Relaxed crystal structures

CdZnO2 (Pna21), relaxed in r2SCAN+rVV10:
{"group": "Pna2_1", "cell": {"a": 5.873, "b": 6.876, "c": 5.427}, "sites": [["Zn", "4a", 0.0766, 0.1267, 0], ["Cd", "4a", 0.4103, 0.1228, 0.4972], ["O", "4a", 0.3998, 0.1423, 0.9047], ["O", "4a", 0.0608, 0.1076, 0.361]]}

HgZn5O6 (P31m), relaxed in r2SCAN+rVV10:
{"group": "P31m", "cell": {"a": 5.704, "c": 5.32}, "sites": [["Hg", "1a", 0, 0, 0], ["Zn", "2b", "1/3", "2/3", 0.0064], ["Zn", "3c", 0.3431, 0, 0.5011], ["O", "1a", 0, 0, 0.4317], ["O", "2b", "1/3", "2/3", 0.3761], ["O", "3c", 0.3731, 0, 0.8685]]}

BiZn2O3(OH)3 (P21/m), relaxed in r2SCAN+rVV10:
{"group": "P2_1/m", "cell": {"a": 5.509, "b": 9.556, "c": 4.985, "beta": 111.82}, "sites": [["Bi", "2e", 0.7394, 0.25, 0.0066], ["Zn", "4f", 0.7461, 0.5833, 0.0195], ["O", "2e", 0.1575, 0.25, 0.2155], ["O", "2e", 0.6592, 0.75, 0.2379], ["O", "4f", 0.6617, 0.4156, 0.2288], ["O", "4f", 0.1552, 0.584, 0.2236], ["H", "2e", 0.2315, 0.25, 0.4386], ["H", "4f", 0.2338, 0.5869, 0.4459]]}

LiTlZn2O4 (Pmn21), relaxed in r2SCAN+rVV10:
{"group": "Pmn2_1", "cell": {"a": 6.513, "b": 5.804, "c": 5.282}, "sites": [["Tl", "2a", 0, 0.8527, 0], ["Li", "2a", 0, 0.1782, 0.5012], ["Zn", "4b", 0.2526, 0.3452, 0.0008], ["O", "2a", 0, 0.8377, 0.4149], ["O", "2a", 0, 0.2007, 0.8698], ["O", "4b", 0.2362, 0.3404, 0.3721]]}

LiTlZnO3 (C2221), relaxed in r2SCAN+rVV10:
{"group": "C222_1", "cell": {"a": 4.366, "b": 14.607, "c": 4.789}, "sites": [["Tl", "4b", 0, 0.0856, 0.25], ["Li", "4b", 0, 0.4122, 0.25], ["Zn", "4b", 0, 0.7519, 0.25], ["O", "4a", 0.2929, 0, 0], ["O", "8c", 0.2709, 0.1735, 0.5147]]}

Li2PbZn3O6 (P31m), relaxed in r2SCAN+rVV10:
{"group": "P31m", "cell": {"a": 5.636, "c": 5.208}, "sites": [["Pb", "1a", 0, 0, 0], ["Li", "2b", "1/3", "2/3", 0.0073], ["Zn", "3c", 0.3603, 0, 0.5042], ["O", "1a", 0, 0, 0.4117], ["O", "2b", "1/3", "2/3", 0.3772], ["O", "3c", 0.3487, 0, 0.8825]]}

HgZn6O7 (P63), relaxed in r2SCAN+rVV10:
{"group": "P6_3", "cell": {"a": 8.692, "c": 5.286}, "sites": [["Hg", "2b", "1/3", "2/3", 0], ["Zn", "6c", 0.1921, 0.2287, 0.0013], ["Zn", "6c", 0.4678, 0.0931, -0.0015], ["O", "2b", "1/3", "2/3", 0.4318], ["O", "6c", 0.1947, 0.2314, 0.375], ["O", "6c", 0.4507, 0.0649, 0.3682]]}

HgZn6O7 (R3), relaxed in r2SCAN+rVV10:
{"group": "R3", "cell": {"a": 8.628, "c": 8.039}, "sites": [["Hg", "3a", 0, 0, 0], ["Zn", "9b", 0.1385, 0.4266, 0.0002], ["Zn", "9b", 0.8592, 0.5687, -0.0148], ["O", "3a", 0, 0, 0.2758], ["O", "9b", 0.1381, 0.4285, 0.2459], ["O", "9b", 0.8755, 0.5993, 0.2272]]}

HgZn6O7 (C2), relaxed in r2SCAN+rVV10:
{"group": "C2", "cell": {"a": 4.523, "b": 4.586, "c": 16.827, "beta": 98.38}, "sites": [["Hg", "2b", 0, 0.5, 0.5], ["Zn", "4c", 0.2868, 0.3429, 0.0678], ["Zn", "4c", 0.8605, 0.3429, 0.2034], ["Zn", "4c", 0.4373, 0.3418, 0.3389], ["O", "2a", 0, 0.093, 0], ["O", "4c", 0.5735, 0.093, 0.1356], ["O", "4c", 0.147, 0.093, 0.2711], ["O", "4c", 0.7286, 0.0937, 0.406]]}

HgZn6O7 (P21), relaxed in r2SCAN+rVV10:
{"group": "P2_1", "cell": {"a": 3.234, "b": 5.255, "c": 20.289, "beta": 93.97}, "sites": [["Hg", "2a", 0.1754, 0.44, 0.038], ["Zn", "2a", 0.6091, -0.0162, 0.1121], ["Zn", "2a", 0.6188, 0.4926, 0.2032], ["Zn", "2a", 0.141, -0.0045, 0.2485], ["Zn", "2a", 0.1804, 0.4948, 0.3406], ["Zn", "2a", 0.7004, -0.0048, 0.3855], ["Zn", "2a", 0.7401, 0.4952, 0.4776], ["O", "2a", 0.0823, 0.9021, 0.0607], ["O", "2a", 0.6186, 0.3602, 0.1145], ["O", "2a", 0.6206, 0.8684, 0.2031], ["O", "2a", 0.1399, 0.3703, 0.2492], ["O", "2a", 0.1807, 0.8711, 0.3402], ["O", "2a", 0.7001, 0.3711, 0.3859], ["O", "2a", 0.7402, 0.8713, 0.4772]]}
